Relaxed surfaces of CuTa3Ru4 (Im-3m)

Miller indices refer to the conventional cell with roughly a = 6.2 Å. A slab's termination, or an adsorbate's site, needn't be the most stable one. Unless it was free, the lattice is the bulk crystal's, which may come from another functional.

A (110) slab (2 Cu, 8 Ru and 6 Ta atoms), relaxed in RPBE with the first 8 atoms held:
16
Lattice="5.4368 0 0 -1.8123 5.1259 0 0 0 21.5587" pbc="T T F"
Cu 0 0 6.178
Ta 1.812 2.563 6.253
Ru 2.718 0 6.381
Ru -0.906 2.563 6.381
Ru 0.906 1.281 8.42
Ta 3.625 1.281 8.42
Ta 0 3.844 8.42
Ru 2.718 3.844 8.42
Ta 0 0 10.693
Ru 2.718 0 10.715
Ru -0.906 2.563 10.715
Cu 1.812 2.563 10.668
Ru 0.844 1.194 12.806
Ru 2.781 3.932 12.806
Ta 3.485 1.38 12.874
Ta 0.14 3.746 12.874

A (110) slab with CO added as an adsorbate (1 C, 2 Cu, 1 O, 8 Ru and 6 Ta atoms), relaxed in RPBE with the first 8 atoms held:
18
Lattice="5.4368 0 0 -1.8123 5.1259 0 0 0 21.5587" pbc="T T F"
Cu 0 0 6.178
Ta 1.812 2.563 6.253
Ru 2.718 0 6.381
Ru -0.906 2.563 6.381
Ru 0.906 1.281 8.42
Ta 3.625 1.281 8.42
Ta 0 3.844 8.42
Ru 2.718 3.844 8.42
Cu 1.814 2.566 10.649
Ru 2.681 0.008 10.738
Ru -0.887 2.531 10.738
Ta 3.615 5.113 10.683
Ru 2.793 3.951 12.776
Ta 3.591 1.377 12.859
Ta 0.1 3.847 12.86
Ru 0.949 1.343 12.982
C 0.895 1.279 14.868
O 0.857 1.236 16.034

A (110) slab with CO added as an adsorbate (1 C, 2 Cu, 1 O, 8 Ru and 6 Ta atoms), relaxed in RPBE with the first 8 atoms held:
18
Lattice="5.4368 0 0 -1.8123 5.1259 0 0 0 21.5587" pbc="T T F"
Ta 3.487 1.379 6.24
Ta 0.137 3.747 6.24
Ru 0.846 1.197 6.304
Ru 2.778 3.929 6.304
Ta 0 0 8.42
Ru 2.718 0 8.42
Ru -0.906 2.563 8.42
Cu 1.812 2.563 8.42
Ru 0.985 1.267 10.699
Ta 3.665 1.285 10.695
Ta -0.037 3.835 10.693
Ru 2.641 3.852 10.701
Ru -0.902 2.56 12.724
Ru 2.722 0.001 12.916
Ta 1.813 2.563 12.867
Cu -1.811 5.121 12.879
C 2.739 0.043 14.82
O 2.751 0.077 15.986
